Relaxed surfaces of In5Ta4O12 (F-43m)

Miller indices refer to the conventional cell with roughly a = 10.7 Å. A slab's termination, or an adsorbate's site, needn't be the most stable one. Unless it was free, the lattice is the bulk crystal's, which may come from another functional.

A (331) slab (25 In, 60 O and 20 Ta atoms), relaxed in r2SCAN with the first 38 atoms held:
105
Lattice="7.5449 0 0 3.7725 16.4437 0 0 0 27.1395" pbc="T T F"
O 3.772 4.146 11.701
O 5.193 14.387 11.703
O 9.897 14.387 11.703
O 6.124 8.98 12.021
O 8.965 8.98 12.021
In 1.568 2.383 12.116
In 5.977 2.383 12.116
Ta 7.545 10.391 12.173
O 6.156 11.798 12.346
O 8.934 11.798 12.346
In 3.772 0.865 12.474
In 3.772 10.239 12.53
O 7.545 0.224 12.625
O 2.383 6.377 12.602
O 5.161 6.377 12.602
In 7.545 4.9 13.133
O 7.545 14.028 13.247
Ta 3.772 5.196 13.385
Ta 5.665 13.41 13.393
Ta 9.425 13.41 13.393
O 3.772 12.757 13.547
O 7.545 10.204 14.148
O 2.352 4.001 14.151
O 5.193 4.001 14.151
O 5.193 15.039 14.468
O 9.897 15.039 14.468
Ta 7.545 0.006 14.621
In 2.205 8.441 14.564
In 5.34 8.441 14.564
O 1.389 1.412 14.794
O 6.156 1.412 14.794
In 7.545 6.924 14.922
O 6.156 12.435 15.05
O 8.934 12.435 15.05
In 7.545 16.298 14.978
O 3.772 6.283 15.073
In 3.772 10.959 15.581
O 7.545 3.643 15.695
In 7.158 15.865 6.105
In 5.013 6.313 6.916
O 8.072 9.538 7.137
In 2.286 8.293 7.339
O 2.587 1.083 7.378
O 8.761 16.244 7.744
O 3.801 4.752 7.816
O 7.27 1.813 7.951
In 9.506 13.942 7.974
In 6.155 13.143 8.123
O 5.972 11.038 8.319
Ta 5.647 1.211 8.728
Ta 1.48 1.582 8.693
Ta 7.147 9.657 8.717
In 7.698 5.411 8.94
O 6.036 8.202 9.187
O 4.65 2.637 9.347
O 8.85 8.33 9.346
O 3.572 14.651 9.272
O 2.008 3.146 9.527
Ta 3.685 4.466 9.63
O 5.158 5.69 9.948
O 2.287 5.774 9.889
O 1.401 0.299 10.03
O 7.847 10.667 10.239
In 10.012 11.672 10.158
O 6.221 0.487 10.296
O 3.762 7.977 10.847
In 7.479 14.892 10.757
Ta 3.787 15.44 10.942
O 7.514 6.661 11.04
Ta 5.61 7.318 10.965
Ta 1.903 7.417 10.964
Ta 7.54 11.359 15.712
Ta 1.902 2.998 15.836
Ta 5.698 3.08 15.815
O 3.78 2.399 16.066
O 6.079 10.04 16.552
O 8.968 10.044 16.597
O 3.885 16.103 16.619
O 5.199 4.715 16.801
O 2.282 4.681 16.884
Ta 3.766 5.964 17.141
In 8.762 14.832 17.333
In 3.834 13.452 17.445
O 1.308 2.118 17.481
O 5.092 7.447 17.454
O 7.485 12.171 17.541
O 6.145 2.344 17.631
In 7.764 5.862 17.569
O 2.301 7.383 17.601
Ta 7.443 0.827 18.07
Ta 5.666 9.127 18.101
Ta 9.382 9.161 18.163
O 3.724 9.546 18.296
O 7.488 8.523 18.476
O 5.767 0.011 18.63
In 4.1 1.435 18.676
In 6.108 14.979 18.878
O 3.83 5.405 18.954
Ta 7.434 11.65 19.34
O 0.906 0.128 19.427
In 5.735 4.242 19.398
In 2.127 3.924 19.464
O 5.944 10.518 19.499
O 8.974 10.546 19.535
O 7.256 13.164 20.265

A (331) slab (25 In, 60 O and 20 Ta atoms), relaxed in r2SCAN with the first 60 atoms held:
105
Lattice="7.5449 0 0 3.7725 16.4437 0 0 0 30.3469" pbc="T T F"
O 5.193 15.039 11.741
O 9.897 15.039 11.741
In 2.205 8.441 11.837
In 5.34 8.441 11.837
Ta 7.545 0.006 11.894
O 1.389 1.412 12.067
O 6.156 1.412 12.067
In 7.545 6.924 12.195
O 3.772 6.283 12.346
O 6.156 12.435 12.323
O 8.934 12.435 12.323
In 7.545 16.298 12.251
In 3.772 10.959 12.854
O 7.545 3.643 12.968
Ta 1.88 3.025 13.114
Ta 5.665 3.025 13.114
Ta 7.545 11.254 13.105
O 3.772 2.372 13.268
O 6.124 10.06 13.872
O 8.965 10.06 13.872
O 3.772 16.263 13.869
O 2.352 4.653 14.189
O 5.193 4.653 14.189
Ta 3.772 6.064 14.342
In 5.977 14.499 14.285
In 9.112 14.499 14.285
O 2.383 7.47 14.515
O 5.161 7.47 14.515
In 3.772 12.982 14.643
In 7.545 5.912 14.699
O 1.389 2.05 14.771
O 6.156 2.05 14.771
O 7.545 12.341 14.794
In 3.772 0.573 15.302
O 3.772 9.701 15.416
Ta 7.545 0.868 15.553
Ta 5.652 9.083 15.562
Ta 9.438 9.083 15.562
O 7.545 8.43 15.715
O 3.772 5.877 16.317
O 5.193 16.118 16.32
O 9.897 16.118 16.32
O 6.124 10.711 16.637
O 8.965 10.711 16.637
In 1.568 4.114 16.733
In 5.977 4.114 16.733
Ta 7.545 12.122 16.79
O 6.156 13.529 16.962
O 8.934 13.529 16.962
In 3.772 2.596 17.09
In 3.772 11.97 17.146
O 7.545 1.955 17.242
O 2.383 8.108 17.219
O 5.161 8.108 17.219
In 7.545 6.631 17.75
O 7.545 15.759 17.864
Ta 3.772 6.927 18.001
Ta 5.665 15.141 18.009
Ta 9.425 15.141 18.009
O 3.772 14.488 18.163
O 7.653 9.679 8.434
In 3.712 10.99 8.77
O 9.071 12.392 9.24
Ta 7.978 10.801 9.707
O 6.334 11.999 9.668
O 3.741 16.239 10.094
O 9.733 10.092 10.432
O 3.817 12.96 10.599
O 7.579 14.207 10.649
Ta 5.755 13.436 10.81
Ta 9.427 13.491 10.814
O 7.323 10.197 11.506
O 2.07 4.14 11.666
O 5.455 4.138 11.669
O 7.288 11.778 18.767
O 2.374 5.909 18.937
In 5.796 9.883 19.014
O 6.142 0.315 19.118
O 1.426 0.37 19.091
Ta 7.638 1.734 19.135
O 5.036 6.08 19.241
O 6.024 3.183 19.376
In 9.402 9.805 19.427
O 1.228 3.199 19.538
In 3.724 1.28 19.621
O 6.248 14.218 19.653
O 9.03 14.322 19.804
In 3.77 12.653 20.257
Ta 7.824 12.926 20.257
Ta 5.665 4.636 20.417
O 7.415 5.505 20.438
Ta 1.905 4.979 20.597
O 9.254 11.719 20.606
O 3.727 4.279 20.806
O 7.291 1.467 21.25
In 9.46 16.122 21.468
O 2.044 6.455 21.635
In 7.777 7.713 21.565
In 5.785 14.931 21.799
O 7.124 13.128 21.92
O 1.479 3.771 22.284
O 5.853 4.055 22.336
Ta 7.374 2.943 22.36
In 3.583 2.634 22.826
In 3.237 13.911 23.186

A (311) slab (20 In, 48 O and 16 Ta atoms), relaxed in r2SCAN with the first 29 atoms held:
84
Lattice="7.5449 0 0 -3.7725 12.5118 0 0 0 27.7686" pbc="T T F"
O 3.772 0.281 11.879
O -2.383 11.255 11.882
O 2.383 11.255 11.882
In 1.568 4.077 12.673
In 5.977 4.077 12.673
O 2.352 6.677 12.673
O 5.193 6.677 12.673
Ta 3.772 10.245 12.875
O 1.389 1.256 13.067
O 6.156 1.256 13.067
In 0 10.429 13.216
O 0 7.662 13.915
O -2.352 9.247 13.884
O 2.352 9.247 13.884
In 3.772 3.412 14.083
O 3.772 11.674 14.251
Ta 0 1.134 14.478
Ta -1.88 7.391 14.489
Ta 1.88 7.391 14.489
In 3.772 0.753 14.553
O 0 3.131 14.679
O -1.389 5.568 15.099
O 1.389 5.568 15.099
O 3.772 7.105 15.096
O 1.421 0.99 15.89
O 6.124 0.99 15.89
In -1.568 10.902 15.89
In 1.568 10.902 15.89
Ta 0 4.557 16.092
In 1.867 2.928 6.751
O 0.125 11.756 6.987
O 2.011 8.018 7.174
O 4.16 6.419 7.437
O 0.11 6.136 8.003
In -0.016 0.124 8.123
O 3.649 2.064 8.071
Ta 2.138 6.449 8.078
Ta 3.768 0.205 8.445
O 2.54 4.454 8.417
Ta -1.815 6.051 8.366
In 2.206 9.84 8.381
O 5.381 4.295 8.739
O -1.573 12.274 9.441
O 1.579 12.444 9.422
In -2.414 9.826 9.542
In -0.068 3.108 9.683
Ta 3.733 3.426 9.69
O 2.481 7.036 9.77
O 5.308 6.88 9.94
In 0.293 9.342 10.473
O 2.403 2.345 10.56
O 5.142 2.362 10.562
O 0.008 0.862 10.68
O 3.719 4.892 10.91
Ta 5.682 0.541 11.38
Ta 1.86 0.551 11.384
Ta 3.774 6.873 11.406
O 3.852 8.801 11.428
In 0.002 6.737 11.667
O -1.378 8.094 16.184
O 1.369 8.105 16.167
In 4.067 4.953 16.418
O 6.059 3.6 16.945
O 3.76 1.854 17.154
O 1.374 3.562 17.153
O 0.01 5.932 17.449
Ta 1.916 1.758 17.7
In 4.552 8.74 17.662
Ta 5.693 1.811 17.837
Ta 0.169 7.848 17.852
O 0.225 9.921 17.874
O -0.017 1.381 18.18
O -1.554 12.349 18.418
O 5.251 0.023 18.594
In 3.226 6.363 18.934
O -1.376 7.955 18.873
Ta 0.011 11.439 19.013
O 1.547 7.607 19.058
O 5.385 2.761 19.392
O 2.02 2.327 19.531
In 1.249 4.308 19.621
In 5.734 4.779 19.949
In 0.613 0.501 20.379
O -0.133 11.109 20.715

A (111) slab (10 In, 24 O and 8 Ta atoms), relaxed in r2SCAN with the first 14 atoms held:
42
Lattice="7.5449 0 0 -3.7725 6.5341 0 0 0 27.2208" pbc="T T F"
In -1.568 3.451 12.33
In 1.568 3.451 12.33
In 0 6.166 12.33
Ta 0 0 12.452
In 3.772 2.178 13.23
O 0 1.64 13.61
O -2.352 5.714 13.61
O 2.352 5.714 13.61
O -1.389 3.554 15.176
O 1.389 3.554 15.176
O 0 5.96 15.176
Ta 0 2.185 15.543
Ta -1.88 5.441 15.543
Ta 1.88 5.441 15.543
O 2.188 1.263 7.374
In -0.498 4.068 8.249
Ta 1.794 1.036 9.045
O -0.202 1.548 8.966
O -2.533 5.586 8.966
O 2.284 5.675 8.96
O 4.998 2.885 9.321
Ta 5.585 0.949 9.524
Ta 3.615 4.362 9.524
O 3.691 0.492 9.65
O 2.272 2.951 9.65
O 1.229 0.71 11.271
O 5.985 0.745 11.331
O 3.638 4.811 11.331
O 6.113 0.813 15.872
O 3.76 4.888 15.872
O 1.378 0.795 16.029
In 4.013 2.317 16.096
O -0.085 2.718 17.415
O -1.461 5.101 17.415
O 1.545 5.248 17.541
In 1.437 0.829 18.343
Ta 0.147 4.441 18.486
In 5.077 0.901 19.148
In 3.319 3.946 19.148
O 1.25 3.433 19.63
O -0.174 5.901 19.63
In 0.115 0.066 20.905
